Relaxed surfaces of Ag2SnZnS4 (I-4)

Miller indices refer to the conventional cell with roughly a = 5.8 Å, c = 10.8 Å. A slab's termination, or an adsorbate's site, needn't be the most stable one. Unless it was free, the lattice is the bulk crystal's, which may come from another functional.

A (101) slab (6 Ag, 12 S, 3 Sn and 3 Zn atoms), relaxed in r2SCAN with the first 10 atoms held:
24
Lattice="5.8178 0 0 -2.9089 6.1608 0 0 0 29.0293" pbc="T T F"
S 1.485 5.405 11.572
Ag 2.909 3.414 12.328
S 1.302 1.509 12.924
Ag 0 5.808 13.611
S -1.485 3.888 14.405
Sn 0 2.04 14.893
S 4.516 0.107 15.541
Zn 2.909 4.434 16.175
S 1.485 2.658 16.701
Ag 2.909 0.667 17.457
S 0.963 4.184 7.572
Ag 2.786 5.595 8.052
Ag 2.643 2.814 8.821
S 1.52 0.564 9.3
Sn 0.046 4.783 9.735
S -1.285 2.858 10.386
Zn 0.009 1.016 11.098
S -1.612 4.935 18.008
Ag 0.133 3.28 18.874
S 4.472 1.235 19.371
Sn 2.963 5.493 20.061
Zn 2.638 1.631 20.655
S 1.627 3.655 20.826
S -1.32 6.135 21.72

A (100) slab (8 Ag, 16 S, 4 Sn and 4 Zn atoms), relaxed in r2SCAN:
32
Lattice="5.8178 0 0 0 10.8617 0 0 0 26.0963" pbc="T T F"
S 1.171 3.885 7.025
S 4.38 6.848 7.322
Sn 0.036 5.342 8.429
Ag 2.811 3.523 8.689
Zn 3.139 7.466 9.005
Ag 0.05 10.747 9.751
S 1.27 6.835 10.013
S 3.942 9.431 10.057
S 4.621 4.066 10.179
S 1.653 1.535 10.275
Ag 2.864 5.43 11.372
Zn 0.042 2.687 11.557
Ag 5.68 8.29 11.602
Sn 2.892 0.024 11.719
S 4.497 1.364 12.944
S 1.367 4.028 12.977
S 1.542 9.459 13.119
S 4.23 6.794 13.153
Sn 0.017 5.455 14.377
Ag 3.046 2.859 14.494
Zn 2.867 8.118 14.54
Ag 0.045 -0.001 14.724
S 1.256 6.966 15.822
S 4.106 9.497 15.917
S 4.785 4.001 16.039
S 1.639 1.404 16.083
Ag 2.859 5.317 16.345
Zn 5.588 2.035 17.091
Ag 0.098 8.953 17.408
Sn 2.872 10.772 17.667
S 4.347 1.417 18.774
S 1.738 9.316 19.072

A (101) slab (12 Ag, 24 S, 6 Sn and 6 Zn atoms), relaxed in r2SCAN with the first 22 atoms held:
48
Lattice="6.8131 0 0 -1.845 10.5218 0 0 0 29.7855" pbc="T T F"
S -0.075 1.611 11.572
S 2.409 6.871 11.572
Ag 4.329 1.173 12.328
Ag 0 6.434 12.328
S 3.293 3.439 12.924
S -1.036 8.7 12.924
Ag 0.923 2.781 13.611
Ag 3.407 8.042 13.611
S -0.18 4.944 14.405
S 2.304 10.205 14.405
Sn 4.329 4.39 14.893
Sn 0 9.651 14.893
S 0.653 1.132 15.541
S 3.137 6.393 15.541
Zn 5.252 0.737 16.175
Zn 0.923 5.998 16.175
S 4.254 2.783 16.701
S -0.075 8.044 16.701
Ag 1.845 2.346 17.457
Ag 4.329 7.607 17.457
S 0.809 4.612 18.052
S 3.293 9.873 18.052
S 1.522 7.643 7.629
S 5.736 2.566 7.68
Ag 6.226 0.32 8.172
Ag -0.316 6.747 8.881
Ag 3.729 1.787 8.994
S 2.262 3.834 9.185
S 4.818 8.827 9.324
Sn 2.417 8.376 9.636
Sn 0.009 3.225 9.712
S 5.58 5.171 10.503
S 1.296 10.416 10.469
Zn 3.305 4.828 10.957
Zn -0.949 10.094 10.981
Ag 5.296 3.834 18.744
Ag 1.03 8.957 18.775
S 1.783 0.71 19.441
S 4.069 6.035 19.493
Sn 6.222 0.473 19.916
Sn 1.774 5.404 20.086
Zn 2.87 2.25 20.689
Zn 5.038 7.581 20.748
S 5.126 2.385 20.844
S 0.506 7.371 20.825
Ag 2.249 8.796 21.489
S 1.793 3.841 21.841
S 4.481 9.461 21.859

A (213) slab (10 Ag, 20 S, 5 Sn and 5 Zn atoms), relaxed in r2SCAN with the first 15 atoms held:
40
Lattice="6.8131 0 0 2.484 12.7697 0 0 0 24.801" pbc="T T F"
S 3.137 1.253 10.524
Sn 6.813 11.928 10.734
S 6.738 3.231 10.922
Zn 0.923 1.146 11.262
S 3.293 5.448 11.426
Ag 4.329 3.134 11.791
S 6.633 7.421 12.178
Ag 7.736 5.122 12.319
S 3.137 9.205 12.637
Sn 4.329 7.11 12.847
S 6.738 11.183 13.035
Zn 7.736 9.098 13.375
S 0.809 0.63 13.539
Ag 4.329 11.086 13.903
S 4.149 2.603 14.291
S 5.85 2.763 7.041
S 2.387 4.525 7.955
Ag 6.294 0.862 8.351
Ag 3.833 2.56 8.521
S 5.737 6.318 8.538
Sn 6.915 4.221 8.646
S 2.549 8.258 8.828
Zn 3.454 6.216 9.142
S 5.922 10.312 9.222
Ag 7.115 8.063 9.657
S 2.369 12.133 10.144
Ag 3.751 9.834 10.26
Ag 5.292 0.228 14.562
S 7.503 4.389 14.806
Zn 5.266 4.396 14.943
Sn 1.831 2.246 15.041
S 4.342 6.441 15.216
Ag 1.847 6.433 15.438
S 7.731 8.666 15.654
Ag 5.312 8.691 15.958
S 4.006 10.646 16.428
Zn 5.296 12.426 16.989
S 7.525 12.458 16.99
S 1.739 1.62 17.291
Sn 8.541 10.258 17.489

A (211) slab (10 Ag, 20 S, 5 Sn and 5 Zn atoms), relaxed in r2SCAN with the first 15 atoms held:
40
Lattice="6.8131 0 0 -0.639 10.6632 0 0 0 26.8181" pbc="T T F"
S 5.521 2.949 11.202
Sn 6.174 9.076 11.628
S 3.87 9.697 12.027
Ag 5.252 5.257 12.26
S 2.882 6.098 12.705
Ag 4.329 1.438 12.893
S 1.921 2.285 13.107
Zn 2.768 8.283 13.526
S 0.553 9 13.732
Sn 1.845 4.464 14.158
S 6.354 5.084 14.558
Ag 0.923 0.645 14.791
S 5.366 1.485 15.236
Ag 6.174 7.489 15.423
S 3.766 8.336 15.638
S 5.168 4.838 7.607
S 4.22 1.007 7.766
Ag 0.616 4.619 8.286
S 2.748 7.657 8.329
Ag 6.235 0.293 8.75
Zn 4.595 6.674 8.909
Sn 4.379 3.022 9.015
Ag 3.009 9.82 9.492
S 2.196 3.73 9.805
S 1.225 0.008 10.256
Ag 2.003 6.422 10.308
S 6.225 6.916 10.559
Zn 0.9 2.223 10.996
Zn 5.272 3.628 16.051
S 3.07 4.445 16.265
Sn 3.742 10.515 16.731
S 2.066 0.491 17.154
Ag 1.463 2.908 17.401
Ag 3.179 6.701 17.568
S 0.65 7.414 17.725
Zn -0.007 9.575 17.957
S 6.088 3.646 18.265
Sn 5.757 5.971 18.633
S 4.916 10.389 18.779
S 4.012 6.691 19.916
